Relaxed crystal structures

K3SnOF5 (P21), relaxed in r2SCAN:
{"group": "P2_1", "cell": {"a": 6.145, "b": 6.341, "c": 8.943, "beta": 90.06}, "sites": [["Sn", "2a", 0.7499, 0.003, 0.7569], ["K", "2a", 0.757, 0.0013, 0.2429], ["K", "2a", 0.2424, 0.9736, 0.9969], ["K", "2a", 0.2435, 0.0569, 0.5], ["O", "2a", 0.8104, 0.045, 0.9633], ["F", "2a", 0.6772, 0.9704, 0.537], ["F", "2a", 0.453, 0.1478, 0.758], ["F", "2a", 0.0212, 0.837, 0.6982], ["F", "2a", 0.9048, 0.2686, 0.6826], ["F", "2a", 0.6004, 0.7159, 0.7717]]}

AgSnF5·H2O (Pc), relaxed in r2SCAN:
{"group": "Pc", "cell": {"a": 4.979, "b": 5.005, "c": 10.346, "beta": 106.23}, "sites": [["Sn", "2a", 0, -0.1361, 0], ["Ag", "2a", 0.5835, 0.3551, 0.1857], ["F", "2a", 0.2649, 0.7091, 0.158], ["F", "2a", 0.9663, 0.1718, 0.11], ["F", "2a", 0.0727, 0.5852, 0.879], ["F", "2a", 0.7108, 0.0171, 0.842], ["F", "2a", 0.6795, 0.6706, 0.0277], ["O", "2a", 0.2911, 0.1198, 0.9445], ["H", "2a", 0.4206, 0.0634, 0.8928], ["H", "2a", 0.2081, 0.2947, 0.9091]]}

NaCuSn2F10·2H2O (P1), relaxed in r2SCAN:
{"group": "P1", "cell": {"a": 5.035, "b": 4.932, "c": 10.655, "alpha": 86.58, "beta": 111.72, "gamma": 90.55}, "sites": [["Sn", "1a", 0, 0.8639, 0], ["Sn", "1a", -0.0052, 0.3323, 0.4958], ["Cu", "1a", 0.6558, 0.3776, 0.1657], ["Na", "1a", 0.6351, 0.794, 0.6677], ["F", "1a", 0.3167, 0.666, 0.1394], ["F", "1a", 0.2956, 0.4854, 0.6461], ["F", "1a", 0.9695, 0.113, 0.1308], ["F", "1a", 0.9687, 1.0239, 0.6131], ["F", "1a", 0.0283, 0.6281, 0.8596], ["F", "1a", 0.0453, 0.6112, 0.3663], ["F", "1a", 0.6697, 0.0454, 0.8505], ["F", "1a", 0.6796, 1.1753, 0.3375], ["F", "1a", 0.7021, 0.6172, 0.0191], ["F", "1a", 0.682, 0.5271, 0.5172], ["O", "1a", 0.2663, 0.151, 0.9455], ["O", "1a", 0.2742, 1.0683, 0.4472], ["H", "1a", 0.3939, 0.0992, 0.8989], ["H", "1a", 0.3809, 1.1421, 0.3925], ["H", "1a", 0.1757, 0.3297, 0.905], ["H", "1a", 0.1796, 0.8992, 0.4058]]}

Na3AgSn2(OH)2F10 (P1), relaxed in r2SCAN:
{"group": "P1", "cell": {"a": 5.341, "b": 4.837, "c": 10.215, "alpha": 90.17, "beta": 89.98, "gamma": 90.48}, "sites": [["Sn", "1a", 0, 0, 0], ["Sn", "1a", 0.5021, 0.515, 0.5147], ["Ag", "1a", 0.0031, 0.0733, 0.3411], ["Na", "1a", 0.0087, 0.0061, 0.6678], ["Na", "1a", 0.4943, 0.5144, 0.1663], ["Na", "1a", 0.5053, 0.5123, 0.8448], ["F", "1a", 0.2972, 0.2511, 0.0013], ["F", "1a", 0.688, 0.7691, 0.0063], ["F", "1a", 0.814, 0.2946, 0.5294], ["F", "1a", 0.2002, 0.7486, 0.5083], ["F", "1a", 0.6429, 0.7673, 0.3747], ["F", "1a", 0.3448, 0.2996, 0.6588], ["F", "1a", 0.6464, 0.7474, 0.6559], ["F", "1a", 0.8362, 0.2372, 0.1332], ["F", "1a", 0.1514, 0.7935, 0.1483], ["F", "1a", 0.8604, 0.25, 0.86], ["O", "1a", 0.3974, 0.2716, 0.3642], ["O", "1a", 0.1306, 0.7607, 0.8566], ["H", "1a", 0.486, 0.0968, 0.3702], ["H", "1a", 0.0357, 0.5884, 0.8577]]}

NaAgSn2F10·2H2O (P1), relaxed in r2SCAN:
{"group": "P1", "cell": {"a": 5.048, "b": 5.244, "c": 9.949, "alpha": 75.83, "beta": 82.5, "gamma": 92.19}, "sites": [["Sn", "1a", 0, 0, 0], ["Sn", "1a", 0.5351, 0.5419, 0.5113], ["Ag", "1a", 0.1314, 0.1219, 0.3295], ["Na", "1a", 0.9603, 0.9665, 0.6601], ["F", "1a", 0.2059, 0.8638, 0.1499], ["F", "1a", 0.8335, 0.2357, 0.107], ["F", "1a", 0.791, 0.1396, 0.8488], ["F", "1a", 0.1452, 0.7713, 0.8822], ["F", "1a", 0.84, 0.3186, 0.4981], ["F", "1a", 0.2212, 0.7558, 0.5231], ["F", "1a", 0.6455, 0.6453, 0.6747], ["F", "1a", 0.7311, 0.8508, 0.3759], ["F", "1a", 0.4302, 0.4563, 0.3387], ["F", "1a", 0.3281, 0.2318, 0.6372], ["O", "1a", 0.31, 0.2977, 0.9209], ["O", "1a", 0.6976, 0.7006, 0.0872], ["H", "1a", 0.4739, 0.2671, 0.8639], ["H", "1a", 0.2666, 0.4826, 0.8898], ["H", "1a", 0.5839, 0.6909, 0.1766], ["H", "1a", 0.7524, 0.519, 0.0922]]}

LiAgSn2F10·2H2O (P1), relaxed in r2SCAN:
{"group": "P1", "cell": {"a": 5.009, "b": 5.01, "c": 9.738, "alpha": 77.86, "beta": 82.49, "gamma": 92.17}, "sites": [["Sn", "1a", 0, 0, 0], ["Sn", "1a", 0.5261, 0.6069, 0.5264], ["Ag", "1a", 0.1063, 0.1839, 0.3265], ["Li", "1a", 0.9701, 1.0529, 0.6489], ["F", "1a", 0.1633, 0.8386, 0.1655], ["F", "1a", 0.8353, 0.2616, 0.1051], ["F", "1a", 0.8133, 0.1545, 0.8386], ["F", "1a", 0.1517, 0.7548, 0.883], ["F", "1a", 0.8255, 0.3564, 0.5239], ["F", "1a", 0.2141, 0.8407, 0.5368], ["F", "1a", 0.6713, 0.7533, 0.6759], ["F", "1a", 0.7169, 0.9039, 0.3763], ["F", "1a", 0.4255, 0.487, 0.3552], ["F", "1a", 0.3012, 0.3041, 0.6564], ["O", "1a", 0.3335, 0.2836, 0.9397], ["O", "1a", 0.662, 0.727, 0.0802], ["H", "1a", 0.4892, 0.2422, 0.8766], ["H", "1a", 0.2865, 0.4741, 0.9039], ["H", "1a", 0.5598, 0.7345, 0.1723], ["H", "1a", 0.7127, 0.5346, 0.0891]]}

NaAgSn2F10·2H2O (C2/m), relaxed in r2SCAN:
{"group": "I2/m", "cell": {"a": 11.535, "b": 8.003, "c": 7.172, "beta": 88.06}, "sites": [["Na", "2a", 0, 0, 0], ["Ag", "2d", 0.5, 0, 0], ["Sn", "4e", 0.25, 0.25, 0.25], ["F", "4i", 0.263, 0, 0.3141], ["F", "8j", 0.1301, 0.2039, 0.0782], ["F", "8j", 0.3682, 0.2201, 0.0482], ["O", "4i", 0.062, 0, 0.6923], ["H", "8j", 0.0841, 0.0955, 0.6171]]}

LiAgSn2F10·2H2O (P1), relaxed in r2SCAN:
{"group": "P1", "cell": {"a": 5.194, "b": 5.396, "c": 9.602, "alpha": 85.84, "beta": 100.5, "gamma": 119.98}, "sites": [["Sn", "1a", 0.6667, 0.3333, 0], ["Sn", "1a", 0.522, 0.7135, 0.5436], ["Li", "1a", 0.3504, 0.6805, -0.0032], ["Ag", "1a", 0.1137, 0.0217, 0.2779], ["F", "1a", 0.318, 0.0043, 0.8952], ["F", "1a", 0.96, 0.3513, 0.8894], ["F", "1a", 0.6265, 0.6451, 0.902], ["F", "1a", 1.0451, 0.612, 0.1297], ["F", "1a", 0.6832, 0.0253, 0.1211], ["F", "1a", 0.4231, 0.375, 0.1238], ["F", "1a", 0.5532, 1.0423, 0.4246], ["F", "1a", 0.7523, 0.6783, 0.4124], ["F", "1a", 0.2502, 0.7435, 0.6452], ["F", "1a", 0.5114, 0.3848, 0.6403], ["O", "1a", 0.1241, 0.4408, 0.391], ["O", "1a", 0.9166, 1.0193, 0.6699], ["H", "1a", 1.081, 0.9767, 0.6996], ["H", "1a", 0.9085, 0.1202, 0.7487], ["H", "1a", 0.9253, 0.3547, 0.4204], ["H", "1a", 0.1046, 0.5179, 0.2956]]}

LiAgSn2F10·2H2O (P1), relaxed in r2SCAN:
{"group": "P1", "cell": {"a": 5.436, "b": 5.632, "c": 10.218, "alpha": 101.38, "beta": 71.35, "gamma": 125.13}, "sites": [["Sn", "1a", 0, 0, 0], ["Sn", "1a", 0.3017, 0.3474, 0.5186], ["Ag", "1a", 0.175, 0.7036, 0.2702], ["Li", "1a", 0.7978, 0.3425, 0.8364], ["F", "1a", 0.2285, 0.3109, 0.1311], ["F", "1a", 0.9165, 0.7219, 0.1229], ["F", "1a", 0.6286, -0.0033, 0.1058], ["F", "1a", 0.7796, 0.6731, 0.8771], ["F", "1a", 0.0807, 0.2922, 0.88], ["F", "1a", 0.3902, 1.044, 0.8854], ["F", "1a", 0.4669, 0.7053, 0.4247], ["F", "1a", 0.664, 0.3455, 0.403], ["F", "1a", 0.1229, -0.0309, 0.5927], ["F", "1a", -0.058, 0.3482, 0.6394], ["O", "1a", 0.0618, 0.1109, 0.3647], ["O", "1a", 0.5362, 0.5962, 0.6685], ["H", "1a", 0.8316, -0.0161, 0.39], ["H", "1a", 0.1362, 0.1949, 0.2707], ["H", "1a", -0.2336, 0.7226, 0.6495], ["H", "1a", 0.4386, 0.5261, 0.7634]]}

LiAgSn2F10·2H2O (P1), relaxed in r2SCAN:
{"group": "P1", "cell": {"a": 4.865, "b": 5.08, "c": 9.917, "alpha": 76.91, "beta": 81.52, "gamma": 86.07}, "sites": [["Li", "1a", 0.0015, 0.0017, 0.0001], ["Ag", "1a", 0.0885, 0.2519, 0.6544], ["Sn", "1a", 0.2283, 0.909, 0.3498], ["Sn", "1a", 0.5646, 0.62, 0.8637], ["O", "1a", 0.5416, 0.1444, 0.2237], ["O", "1a", 0.9132, 0.6682, 0.4838], ["H", "1a", 0.4695, 0.2657, 0.1404], ["H", "1a", 0.6577, 0.2385, 0.2693], ["H", "1a", 0.7585, 0.6184, 0.44], ["H", "1a", 0.8308, 0.7532, 0.5627], ["F", "1a", 0.1067, 0.8471, 0.1817], ["F", "1a", 0.2595, 0.8966, 0.857], ["F", "1a", 0.3292, 0.3764, 0.0147], ["F", "1a", 0.361, 0.9767, 0.5147], ["F", "1a", 0.4561, 0.4637, 0.7168], ["F", "1a", 0.4844, 0.5892, 0.3684], ["F", "1a", 0.7102, 0.7727, 0.0022], ["F", "1a", 0.7981, 0.8547, 0.7053], ["F", "1a", 0.8646, 0.3325, 0.885], ["F", "1a", 0.9642, 0.2197, 0.3497]]}
